Relaxed surfaces of Nb4O5 (P42/nmc)

Miller indices refer to the conventional cell with roughly a = 6.7 Å, c = 4.8 Å. A slab's termination, or an adsorbate's site, needn't be the most stable one. Unless it was free, the lattice is the bulk crystal's, which may come from another functional.

A (201) slab (64 Nb and 80 O atoms), relaxed in r2SCAN+rVV10:
144
Lattice="13.2838 0 0 6.6371 11.6863 0 0 0 24.7494" pbc="T T F"
O 3.227 5.129 7.372
O 6.753 5.138 7.364
O 9.869 5.129 7.372
O 13.395 5.138 7.364
O 8.306 8.115 7.648
O 14.948 8.115 7.648
O 6.89 10.807 7.716
O 9.728 10.804 7.715
O 13.532 10.807 7.716
O 16.37 10.804 7.715
Nb 4.992 6.052 7.947
Nb 11.634 6.052 7.947
Nb 6.418 8.881 8.193
Nb 10.203 8.878 8.192
Nb 13.06 8.881 8.193
Nb 16.845 8.878 8.192
Nb 1.67 0.52 8.329
Nb 8.312 0.52 8.329
Nb 11.628 11.509 8.377
Nb 18.27 11.509 8.377
Nb 2.965 3.424 8.486
Nb 7.014 3.427 8.481
Nb 9.607 3.424 8.486
Nb 13.656 3.427 8.481
Nb 8.312 6.074 8.54
Nb 14.954 6.074 8.54
O 3.561 1.399 8.652
O 6.422 1.401 8.654
O 10.203 1.399 8.652
O 13.064 1.401 8.654
O 4.992 4.348 9.074
O 11.634 4.348 9.074
O 6.394 6.939 9.152
O 10.233 6.935 9.154
O 13.036 6.939 9.152
O 16.875 6.935 9.154
O 6.877 9.204 10.12
O 9.737 9.204 10.116
O 13.519 9.204 10.12
O 16.379 9.204 10.116
O 1.67 0.296 10.19
O 8.312 0.296 10.19
O 3.105 3.082 10.56
O 6.872 3.085 10.555
O 9.747 3.082 10.56
O 13.514 3.085 10.555
Nb 11.629 10.085 10.601
Nb 18.271 10.085 10.601
Nb 3.691 1.142 10.889
Nb 6.291 1.142 10.888
Nb 10.332 1.142 10.889
Nb 12.933 1.142 10.888
Nb 8.311 4.577 10.878
Nb 14.953 4.577 10.878
Nb 6.953 7.31 11.117
Nb 9.664 7.308 11.117
Nb 13.595 7.31 11.117
Nb 16.306 7.308 11.117
Nb 4.989 3.891 11.185
Nb 11.631 3.891 11.185
Nb 8.308 10.036 11.405
Nb 14.949 10.036 11.405
O 3.559 5.354 11.498
O 6.42 5.353 11.5
O 10.201 5.354 11.498
O 13.062 5.353 11.5
O 4.99 8.149 11.683
O 11.632 8.149 11.683
O 6.436 10.929 11.875
O 10.18 10.927 11.876
O 13.078 10.929 11.875
O 16.822 10.927 11.876
O 3.118 1.482 12.874
O 6.862 1.48 12.874
O 9.76 1.482 12.874
O 13.504 1.48 12.874
O 8.308 4.26 13.067
O 14.95 4.26 13.067
O 6.878 7.056 13.249
O 13.52 7.056 13.249
Nb 4.991 2.373 13.345
Nb 11.633 2.373 13.345
O 9.739 7.056 13.251
O 16.381 7.056 13.251
Nb 3.635 5.101 13.633
Nb 6.345 5.099 13.632
Nb 10.276 5.101 13.633
Nb 12.987 5.099 13.632
Nb 8.309 8.518 13.564
Nb 14.951 8.518 13.564
Nb 4.987 7.833 13.871
Nb 11.629 7.833 13.871
Nb 7.007 11.267 13.861
Nb 9.608 11.267 13.86
Nb 13.649 11.267 13.861
Nb 16.25 11.267 13.86
Nb 1.669 2.324 14.149
Nb 8.311 2.324 14.149
O 6.426 9.324 14.194
O 10.193 9.327 14.189
O 13.068 9.324 14.194
O 16.835 9.327 14.189
O 4.991 0.427 14.56
O 11.633 0.427 14.56
O 3.562 3.205 14.633
O 6.421 3.205 14.63
O 10.203 3.205 14.633
O 13.063 3.205 14.63
O 6.904 5.471 15.597
O 9.707 5.474 15.596
O 13.546 5.471 15.597
O 16.349 5.474 15.596
O 8.306 8.061 15.676
O 14.948 8.061 15.676
O 6.876 11.009 16.096
O 9.737 11.01 16.097
O 13.518 11.009 16.096
O 16.379 11.01 16.097
Nb 4.986 6.335 16.21
Nb 11.628 6.335 16.21
Nb 6.285 8.983 16.268
Nb 10.333 8.985 16.264
Nb 12.926 8.983 16.268
Nb 16.975 8.985 16.264
Nb 4.991 0.203 16.421
Nb 11.633 0.203 16.421
Nb 1.67 0.9 16.372
Nb 8.312 0.9 16.372
Nb 3.095 3.531 16.558
Nb 6.88 3.528 16.556
Nb 9.737 3.531 16.558
Nb 13.522 3.528 16.556
Nb 8.306 6.357 16.803
Nb 14.948 6.357 16.803
O 3.57 1.605 17.034
O 6.408 1.602 17.034
O 10.212 1.605 17.034
O 13.05 1.602 17.034
O 4.992 4.294 17.101
O 11.634 4.294 17.101
O 6.545 7.271 17.385
O 10.071 7.28 17.377
O 13.187 7.271 17.385
O 16.713 7.28 17.377

A (201) slab (64 Nb and 80 O atoms), relaxed in r2SCAN+rVV10:
144
Lattice="13.2838 0 0 6.6371 11.6863 0 0 0 24.7494" pbc="T T F"
O 3.176 5.118 7.43
O 6.811 5.123 7.418
O 9.818 5.118 7.43
O 13.452 5.123 7.418
O 8.308 8.106 7.674
O 14.949 8.106 7.674
O 6.89 10.808 7.724
O 9.726 10.81 7.725
O 13.532 10.808 7.724
O 16.367 10.81 7.725
Nb 4.992 6.065 7.954
Nb 11.634 6.065 7.954
Nb 6.416 8.885 8.207
Nb 10.204 8.886 8.204
Nb 13.057 8.885 8.207
Nb 16.846 8.886 8.204
Nb 1.67 0.523 8.335
Nb 8.312 0.523 8.335
Nb 11.628 11.504 8.374
Nb 18.27 11.504 8.374
Nb 2.986 3.411 8.495
Nb 6.991 3.414 8.493
Nb 9.628 3.411 8.495
Nb 13.633 3.414 8.493
Nb 8.311 6.097 8.556
Nb 14.953 6.097 8.556
O 3.567 1.391 8.669
O 6.415 1.391 8.666
O 10.209 1.391 8.669
O 13.057 1.391 8.666
O 4.992 4.086 8.953
O 11.634 4.086 8.953
O 6.387 6.952 9.165
O 10.234 6.954 9.166
O 13.029 6.952 9.165
O 16.876 6.954 9.166
O 6.885 9.211 10.132
O 9.726 9.208 10.129
O 13.527 9.211 10.132
O 16.368 9.208 10.129
O 1.67 0.291 10.195
O 8.312 0.291 10.195
O 3.101 3.073 10.565
O 6.881 3.073 10.565
O 9.743 3.073 10.565
O 13.523 3.073 10.565
Nb 11.627 10.08 10.594
Nb 18.269 10.08 10.594
Nb 3.691 1.125 10.892
Nb 6.291 1.128 10.893
Nb 10.333 1.125 10.892
Nb 12.933 1.128 10.893
Nb 8.31 4.569 10.875
Nb 14.952 4.569 10.875
Nb 6.95 7.314 11.126
Nb 9.666 7.316 11.129
Nb 13.592 7.314 11.126
Nb 16.308 7.316 11.129
Nb 4.991 3.883 11.165
Nb 11.633 3.883 11.165
Nb 8.307 10.031 11.42
Nb 14.949 10.031 11.42
O 3.566 5.356 11.483
O 6.414 5.354 11.487
O 10.208 5.356 11.483
O 13.056 5.354 11.487
O 4.985 8.132 11.697
O 11.626 8.132 11.697
O 6.432 10.922 11.881
O 10.181 10.92 11.882
O 13.074 10.922 11.881
O 16.823 10.92 11.882
O 3.117 1.489 12.868
O 6.866 1.488 12.869
O 9.759 1.489 12.868
O 13.508 1.488 12.869
O 8.314 4.278 13.053
O 14.956 4.278 13.053
Nb 4.992 2.378 13.329
Nb 11.633 2.378 13.329
O 6.884 7.055 13.263
O 9.732 7.053 13.267
O 13.526 7.055 13.263
O 16.374 7.053 13.267
Nb 3.633 5.093 13.621
Nb 6.348 5.095 13.624
Nb 10.274 5.093 13.621
Nb 12.99 5.095 13.624
Nb 8.307 8.527 13.585
Nb 14.949 8.527 13.585
Nb 4.988 7.84 13.874
Nb 11.63 7.84 13.874
Nb 7.007 11.282 13.857
Nb 9.608 11.284 13.857
Nb 13.649 11.282 13.857
Nb 16.249 11.284 13.857
Nb 1.671 2.329 14.155
Nb 8.313 2.329 14.155
O 6.417 9.336 14.184
O 10.197 9.336 14.184
O 13.059 9.336 14.184
O 16.839 9.336 14.184
O 4.991 0.432 14.555
O 11.632 0.432 14.555
O 3.572 3.201 14.62
O 6.413 3.199 14.618
O 10.214 3.201 14.62
O 13.055 3.199 14.618
O 6.911 5.457 15.585
O 9.706 5.456 15.584
O 13.553 5.457 15.585
O 16.348 5.456 15.584
O 8.306 8.323 15.797
O 14.948 8.323 15.797
O 6.883 11.019 16.084
O 9.731 11.019 16.081
O 13.525 11.019 16.084
O 16.373 11.019 16.081
Nb 4.987 6.312 16.194
Nb 11.629 6.312 16.194
Nb 6.307 8.995 16.256
Nb 10.312 8.998 16.255
Nb 12.949 8.995 16.256
Nb 16.954 8.998 16.255
Nb 4.991 0.2 16.414
Nb 11.633 0.2 16.414
Nb 1.67 0.905 16.375
Nb 8.312 0.905 16.375
Nb 3.094 3.523 16.545
Nb 6.883 3.524 16.542
Nb 9.736 3.523 16.545
Nb 13.525 3.524 16.542
Nb 8.306 6.344 16.795
Nb 14.948 6.344 16.795
O 3.573 1.599 17.025
O 6.408 1.601 17.025
O 10.215 1.599 17.025
O 13.05 1.601 17.025
O 4.991 4.303 17.076
O 11.633 4.303 17.076
O 6.488 7.286 17.331
O 10.122 7.291 17.319
O 13.13 7.286 17.331
O 16.764 7.291 17.319

A (110) slab (32 Nb and 40 O atoms), relaxed in r2SCAN+rVV10:
72
Lattice="4.8077 0 0 0 9.3965 0 0 0 33.5594" pbc="T T F"
O 3.851 7.163 7.519
O 3.212 1.895 7.674
O 0.8 2.913 7.673
Nb 4.768 1.537 8.724
Nb 2.355 3.266 8.715
Nb 0.095 6.212 8.83
Nb 2.779 8.104 8.823
O 1.238 0.049 9.349
O 3.618 4.729 9.383
O 3.634 0.134 10.043
O 1.193 4.734 9.95
Nb 2.589 6.162 10.617
Nb 2.178 1.453 10.735
Nb 4.586 3.393 10.733
Nb 0.192 8.06 10.694
O 1.219 0.084 12.079
O 3.635 2.066 12.093
O 1.231 2.786 12.095
O 3.599 4.764 12.072
O 1.202 6.773 12.069
O 3.595 7.449 12.074
Nb 0.238 1.463 13.487
Nb 2.643 3.382 13.486
Nb 4.59 6.159 13.462
Nb 2.19 8.072 13.467
O 3.617 0.072 14.083
O 1.212 4.767 14.085
O 1.216 0.069 14.782
O 3.62 4.771 14.782
Nb 2.637 1.46 15.397
Nb 0.233 3.378 15.398
Nb 2.192 6.16 15.385
Nb 4.596 8.074 15.382
O 3.618 0.07 16.778
O 1.214 2.073 16.788
O 3.617 2.765 16.788
O 1.214 4.768 16.781
O 3.617 6.772 16.771
O 1.213 7.463 16.771
Nb 4.596 1.462 18.175
Nb 2.192 3.376 18.178
Nb 0.233 6.158 18.162
Nb 2.637 8.076 18.161
O 1.216 0.073 18.777
O 3.62 4.767 18.777
O 3.616 0.069 19.474
O 1.213 4.77 19.477
Nb 2.186 1.461 20.097
Nb 4.594 3.374 20.093
Nb 2.642 6.161 20.072
Nb 0.239 8.08 20.074
O 1.195 0.065 21.487
O 3.605 2.075 21.49
O 1.191 2.751 21.486
O 3.623 4.783 21.48
O 1.232 6.764 21.466
O 3.635 7.484 21.465
Nb 4.581 6.151 22.825
Nb 2.182 8.091 22.826
Nb 0.185 1.464 22.942
Nb 2.596 3.362 22.865
O 1.23 4.832 23.516
O 3.597 0.035 23.609
O 1.214 0.031 24.176
O 3.642 4.748 24.21
Nb 2.499 1.513 24.729
Nb 0.375 3.406 24.736
Nb 2.364 6.236 24.835
Nb 4.758 7.964 24.845
O 0.809 6.593 25.885
O 3.203 7.612 25.886
O 1.448 2.464 26.04

A (101) slab (48 Nb and 60 O atoms), relaxed in r2SCAN+rVV10:
108
Lattice="10.5489 0 0 2.1911 10.325 0 0 0 26.4634" pbc="T T F"
O 8.774 0.707 7.323
O 4.595 5.87 7.323
Nb 10.276 1.925 7.892
Nb 6.097 7.088 7.892
Nb 7.123 1.862 8.326
Nb 5.382 4.016 8.324
Nb 2.945 7.024 8.326
Nb 11.752 9.179 8.324
O 0.627 0.288 8.428
O 5.935 0.287 8.411
O 8.862 3.146 8.431
O 3.597 3.178 8.405
O 1.756 5.45 8.411
O 6.998 5.45 8.428
O 4.683 8.309 8.431
O 9.967 8.341 8.405
Nb 4.392 1.432 9.305
Nb 1.732 3.551 9.314
Nb 10.762 6.595 9.305
Nb 8.102 8.713 9.314
O 2.47 1.699 10.122
O 10.619 4.655 10.13
O 8.84 6.862 10.122
O 6.44 9.817 10.13
O 7.719 1.69 10.198
O 5.344 4.63 10.198
O 3.54 6.852 10.198
O 11.714 9.793 10.198
Nb 0.6 0.863 10.451
Nb 9.415 2.995 10.452
Nb 6.97 6.025 10.451
Nb 5.236 8.157 10.452
Nb 6.011 2.739 10.941
Nb 1.832 7.902 10.942
O 2.443 4.124 11.181
O 7.756 4.156 11.248
O 3.577 9.318 11.248
O 8.813 9.286 11.181
Nb 8.312 0.331 11.688
Nb 4.133 5.494 11.688
Nb 4.921 0.134 12.076
Nb 3.23 2.214 12.075
Nb 11.292 5.297 12.076
Nb 9.6 7.377 12.075
O 1.347 1.413 12.392
O 6.626 1.397 12.407
O 4.819 3.62 12.406
O 10.114 3.615 12.391
O 2.447 6.559 12.407
O 7.717 6.576 12.392
O 5.935 8.777 12.391
O 11.189 8.782 12.406
Nb 10.009 1.708 13.232
Nb 8.491 4.753 13.232
Nb 5.831 6.87 13.232
Nb 4.312 9.916 13.232
O 3.132 2.841 14.058
O 8.386 2.846 14.072
O 6.605 5.048 14.071
O 1.325 5.064 14.056
O 4.207 8.009 14.072
O 9.502 8.004 14.058
O 2.426 10.21 14.072
O 7.695 10.227 14.056
Nb 7.209 1.164 14.387
Nb 4.721 4.247 14.388
Nb 3.03 6.327 14.387
Nb 11.091 9.409 14.388
Nb 3.818 0.967 14.776
Nb 10.188 6.13 14.776
O 10.744 2.305 15.215
O 6.565 7.468 15.215
O 5.508 2.337 15.283
O 11.878 7.5 15.283
Nb 1.94 3.722 15.522
Nb 8.31 8.884 15.522
Nb 0.981 0.436 16.013
Nb 9.085 3.466 16.012
Nb 7.351 5.599 16.013
Nb 4.906 8.629 16.012
O 2.608 1.831 16.265
O 7.881 1.806 16.333
O 5.481 4.762 16.342
O 10.781 4.771 16.265
O 3.702 6.969 16.333
O 8.978 6.993 16.265
O 6.602 9.934 16.265
O 11.851 9.924 16.342
Nb 6.219 2.911 17.15
Nb 2.04 8.073 17.15
Nb 3.559 5.029 17.158
Nb 9.929 10.191 17.158
O 0.954 1.011 18.036
O 9.638 3.315 18.033
O 7.324 6.173 18.036
O 5.459 8.478 18.033
O 6.195 1.012 18.052
Nb 2.57 2.445 18.14
O 4.354 3.283 18.059
Nb 11.377 4.599 18.138
O 2.017 6.174 18.052
Nb 8.94 7.607 18.14
O 10.724 8.445 18.059
Nb 7.198 9.762 18.138
Nb 8.224 4.536 18.571
Nb 4.045 9.698 18.571
O 3.357 0.591 19.14
O 9.727 5.754 19.14

A (111) slab (64 Nb and 80 O atoms), relaxed in r2SCAN+rVV10:
144
Lattice="9.3965 0 0 0 13.4395 0 0 0 28.8331" pbc="T T F"
O 0.204 7.784 7.393
O 2.447 11.055 7.608
O 9.125 11.056 7.551
O 2.106 4.292 7.665
Nb 0.97 12.465 7.827
O 0.01 0.763 7.9
Nb 1.487 2.37 7.879
Nb 1.428 6.361 7.942
Nb 1.319 9.405 8.12
O 9.324 2.979 9.068
Nb 8.057 7.723 9.069
O 4.638 9.572 9.099
Nb 3.371 1.078 9.265
O 0.095 5.967 9.271
O 6.865 6.006 9.295
O 7.41 12.863 9.298
Nb 3.31 4.042 9.375
O 2.871 6.104 9.358
O 1.974 12.829 9.438
O 4.54 12.863 9.365
Nb 8.184 1.298 9.548
Nb 3.264 8.192 9.467
Nb 8.036 10.943 9.462
Nb 3.318 11.092 9.538
O 4.698 2.472 9.551
O 9.322 9.203 9.656
Nb 7.997 4.419 9.812
Nb 6.09 9.536 10.694
Nb 1.43 2.847 10.753
O 4.713 4.667 10.797
O 0.021 11.39 10.866
Nb 6.064 12.555 10.938
O 6.694 1.105 10.99
O 9.352 1.114 11.008
Nb 6.11 3.093 11.028
O 7.388 7.854 11.002
O 2.641 1.102 11.103
Nb 1.452 5.824 11.12
O 2.016 7.786 11.109
O 4.725 7.792 11.057
Nb 1.391 9.772 11.054
O 4.693 10.955 11.215
O 0.039 4.222 11.326
Nb 6.097 6.142 11.296
Nb 1.427 12.806 11.449
Nb 7.98 11.206 12.412
Nb 3.324 4.503 12.46
O 0.014 6.417 12.493
O 4.712 13.146 12.451
O 4.71 2.798 12.713
O 7.385 2.807 12.732
Nb 8.01 4.809 12.74
O 0.002 9.516 12.734
O 2.708 9.535 12.727
O 6.67 9.54 12.701
Nb 3.328 11.517 12.709
Nb 7.981 0.821 12.782
O 2.029 2.817 12.751
Nb 3.329 7.547 12.767
O 4.716 5.935 12.975
Nb 8.001 7.869 13.019
O 0.001 12.64 13.006
Nb 3.326 1.144 13.075
Nb 1.39 6.217 14.133
Nb 6.091 12.934 14.09
O 0.01 1.412 14.171
O 4.698 8.136 14.184
Nb 6.098 2.561 14.401
O 0.005 4.537 14.414
O 2.683 4.544 14.436
O 6.717 4.548 14.408
Nb 6.095 6.522 14.409
Nb 1.398 9.273 14.424
O 2.019 11.248 14.427
O 4.707 11.26 14.418
O 7.385 11.251 14.397
Nb 1.398 13.234 14.435
O -0.001 7.662 14.648
O 4.709 0.944 14.663
Nb 1.392 2.859 14.743
Nb 6.088 9.581 14.704
Nb 8.022 1.213 15.759
O 4.699 3.155 15.827
Nb 3.302 7.926 15.811
O 0.019 9.861 15.86
Nb 3.281 1.535 16.052
Nb 8.028 4.279 16.128
O 1.971 6.258 16.135
O 4.703 6.278 16.092
O 7.407 6.261 16.108
Nb 8.029 8.248 16.067
Nb 3.309 10.986 16.096
O 0.008 12.992 16.115
O 2.683 12.988 16.103
O 6.727 12.979 16.082
O 4.711 9.378 16.342
O 0.014 2.649 16.384
Nb 3.279 4.591 16.418
Nb 8.025 11.295 16.373
Nb 6.124 2.992 17.386
Nb 1.398 9.653 17.538
O 4.737 11.571 17.506
O 9.39 4.843 17.627
O 7.337 1.253 17.731
O 6.717 8.011 17.726
Nb 6.152 9.97 17.712
O 1.991 1.249 17.845
O 4.656 1.238 17.825
Nb 6.091 6.027 17.78
O 2.686 7.942 17.826
O 0.023 7.994 17.771
Nb 1.412 12.701 17.809
Nb 1.365 3.241 17.896
O 4.718 4.414 17.956
O 0.014 11.128 18.038
Nb 6.127 12.947 18.079
Nb 1.4 6.259 18.152
Nb 3.302 11.374 19.022
O 4.626 6.612 19.178
Nb 3.484 1.059 19.282
Nb 8.01 4.704 19.297
O 9.392 13.327 19.281
O 6.668 2.971 19.396
Nb 3.347 4.844 19.368
Nb 7.964 7.606 19.37
O 2.707 2.932 19.536
O 9.236 2.934 19.472
O 7.571 9.694 19.476
O 2.178 9.779 19.547
O 4.801 9.808 19.543
Nb 8.007 11.756 19.459
Nb 8.066 1.283 19.568
O 9.329 6.222 19.741
Nb 3.336 8.054 19.757
O 4.624 12.817 19.765
Nb 6.009 6.403 20.719
O 4.706 1.601 20.926
Nb 6.121 9.44 20.887
Nb 5.638 3.356 20.993
Nb 6.182 13.433 20.955
O 7.13 4.746 21.224
O 6.798 11.508 21.168
O 4.413 4.772 21.301
O 4.9 8.022 21.448

A (201) slab (96 Nb and 120 O atoms), relaxed in r2SCAN+rVV10 with the first 72 atoms held:
216
Lattice="13.2838 0 0 6.6371 11.6863 0 0 0 30.2143" pbc="T T F"
O 3.086 1.489 12.857
O 6.898 1.491 12.855
O 9.728 1.489 12.857
O 13.54 1.491 12.855
O 8.311 4.272 13.058
O 14.953 4.272 13.058
O 6.894 7.055 13.259
O 9.724 7.053 13.261
O 13.536 7.055 13.259
O 16.365 7.053 13.261
Nb 4.99 2.331 13.364
Nb 11.632 2.331 13.364
Nb 3.635 5.079 13.616
Nb 6.345 5.079 13.615
Nb 10.276 5.079 13.616
Nb 12.987 5.079 13.615
Nb 8.309 8.538 13.616
Nb 14.951 8.538 13.616
Nb 4.989 7.827 13.866
Nb 11.631 7.827 13.866
Nb 6.953 11.286 13.867
Nb 9.664 11.286 13.866
Nb 13.595 11.286 13.867
Nb 16.305 11.286 13.866
Nb 1.671 2.348 14.118
Nb 8.313 2.348 14.118
O 6.404 9.31 14.223
O 10.217 9.312 14.221
O 13.046 9.31 14.223
O 16.858 9.312 14.221
O 4.992 0.407 14.424
O 11.634 0.407 14.424
O 3.575 3.189 14.625
O 6.405 3.188 14.627
O 10.217 3.189 14.625
O 13.047 3.188 14.627
O 6.898 5.446 15.587
O 9.728 5.445 15.589
O 13.54 5.446 15.587
O 16.37 5.445 15.589
O 8.311 8.228 15.79
O 14.953 8.228 15.79
O 6.894 11.01 15.991
O 9.724 11.009 15.993
O 13.536 11.01 15.991
O 16.365 11.009 15.993
Nb 4.99 6.286 16.096
Nb 11.632 6.286 16.096
Nb 1.672 0.807 16.348
Nb 8.314 0.807 16.348
Nb 6.345 9.035 16.347
Nb 10.276 9.034 16.348
Nb 12.987 9.035 16.347
Nb 16.918 9.034 16.348
Nb 4.994 0.096 16.599
Nb 11.636 0.096 16.599
Nb 3.026 3.556 16.599
Nb 6.958 3.555 16.599
Nb 9.668 3.556 16.599
Nb 13.6 3.555 16.599
Nb 8.313 6.304 16.85
Nb 14.955 6.304 16.85
O 3.579 1.581 16.954
O 6.409 1.58 16.955
O 10.221 1.581 16.954
O 13.051 1.58 16.955
O 4.992 4.362 17.156
O 11.634 4.362 17.156
O 6.405 7.144 17.359
O 10.217 7.145 17.358
O 13.047 7.144 17.359
O 16.859 7.145 17.358
O 3.173 5.118 7.433
O 6.814 5.124 7.421
O 9.815 5.118 7.433
O 13.456 5.124 7.421
O 8.307 8.103 7.681
O 14.949 8.103 7.681
O 6.89 10.809 7.721
O 9.727 10.811 7.72
O 13.532 10.809 7.721
O 16.369 10.811 7.72
Nb 4.993 6.069 7.959
Nb 11.635 6.069 7.959
Nb 6.411 8.888 8.211
Nb 10.207 8.89 8.21
Nb 13.053 8.888 8.211
Nb 16.849 8.89 8.21
Nb 1.67 0.523 8.332
Nb 8.312 0.523 8.332
Nb 11.629 11.505 8.373
Nb 18.271 11.505 8.373
Nb 2.986 3.414 8.499
Nb 6.99 3.417 8.497
Nb 9.628 3.414 8.499
Nb 13.632 3.417 8.497
Nb 8.312 6.108 8.555
Nb 14.954 6.108 8.555
O 3.568 1.394 8.669
O 6.414 1.394 8.663
O 10.21 1.394 8.669
O 13.056 1.394 8.663
O 4.992 4.108 8.972
O 11.634 4.108 8.972
O 6.388 6.954 9.168
O 10.235 6.954 9.168
O 13.03 6.954 9.168
O 16.877 6.954 9.168
O 6.889 9.212 10.136
O 9.723 9.21 10.133
O 13.531 9.212 10.136
O 16.365 9.21 10.133
O 1.669 0.279 10.191
O 8.311 0.279 10.191
O 3.099 3.075 10.567
O 6.881 3.077 10.566
O 9.741 3.075 10.567
O 13.523 3.077 10.566
Nb 11.628 10.079 10.588
Nb 18.27 10.079 10.588
Nb 3.692 1.129 10.893
Nb 6.292 1.132 10.891
Nb 10.334 1.129 10.893
Nb 12.934 1.132 10.891
Nb 8.309 4.574 10.872
Nb 14.951 4.574 10.872
Nb 6.95 7.319 11.131
Nb 9.664 7.32 11.133
Nb 13.592 7.319 11.131
Nb 16.306 7.32 11.133
Nb 4.99 3.878 11.172
Nb 11.632 3.878 11.172
Nb 8.308 10.049 11.425
Nb 14.95 10.049 11.425
O 3.564 5.355 11.479
O 6.415 5.354 11.481
O 10.206 5.355 11.479
O 13.057 5.354 11.481
O 4.985 8.118 11.685
O 11.627 8.118 11.685
O 6.423 10.924 11.877
O 10.193 10.921 11.878
O 13.065 10.924 11.877
O 16.835 10.921 11.878
O 6.875 9.397 18.337
O 9.747 9.399 18.336
O 13.517 9.397 18.337
O 16.389 9.399 18.336
O 1.676 0.516 18.529
O 8.318 0.516 18.529
O 3.097 3.279 18.735
O 6.888 3.28 18.734
O 9.739 3.279 18.735
O 13.53 3.28 18.734
Nb 11.632 10.272 18.789
Nb 18.274 10.272 18.789
Nb 8.313 4.757 19.042
Nb 14.954 4.757 19.042
Nb 3.639 1.315 19.081
Nb 6.353 1.315 19.083
Nb 10.28 1.315 19.081
Nb 12.994 1.315 19.083
Nb 4.994 4.061 19.342
Nb 11.635 4.061 19.342
Nb 7.011 7.502 19.323
Nb 9.611 7.505 19.322
Nb 13.653 7.502 19.323
Nb 16.253 7.505 19.322
O 3.562 5.559 19.647
O 6.422 5.558 19.648
O 10.204 5.559 19.647
O 13.064 5.558 19.648
Nb 8.312 10.241 19.626
Nb 14.954 10.241 19.626
O 4.992 8.355 20.024
O 11.634 8.355 20.024
O 6.409 11.109 20.078
O 10.217 11.11 20.081
O 13.051 11.109 20.078
O 16.859 11.11 20.081
O 3.068 1.681 21.046
O 6.915 1.681 21.047
O 9.709 1.681 21.046
O 13.557 1.681 21.047
O 8.311 4.527 21.242
O 14.953 4.527 21.242
O 9.735 7.24 21.546
O 16.377 7.24 21.546
O 6.889 7.24 21.552
O 13.531 7.24 21.552
Nb 4.991 2.526 21.659
Nb 11.633 2.526 21.659
Nb 3.675 5.22 21.715
Nb 6.313 5.218 21.717
Nb 10.317 5.22 21.715
Nb 12.955 5.218 21.717
Nb 8.311 8.816 21.842
Nb 14.953 8.816 21.842
Nb 4.991 8.112 21.882
Nb 11.633 8.112 21.882
Nb 6.887 11.432 22.003
Nb 9.733 11.43 22.005
Nb 13.529 11.432 22.003
Nb 16.375 11.43 22.005
Nb 1.668 2.565 22.256
Nb 8.31 2.565 22.256
O 4.996 0.531 22.533
O 11.638 0.531 22.533
O 6.408 9.511 22.493
O 10.213 9.509 22.494
O 13.05 9.511 22.493
O 16.855 9.509 22.494
O 3.488 3.516 22.781
O 6.489 3.511 22.794
O 10.13 3.516 22.781
O 13.131 3.511 22.794
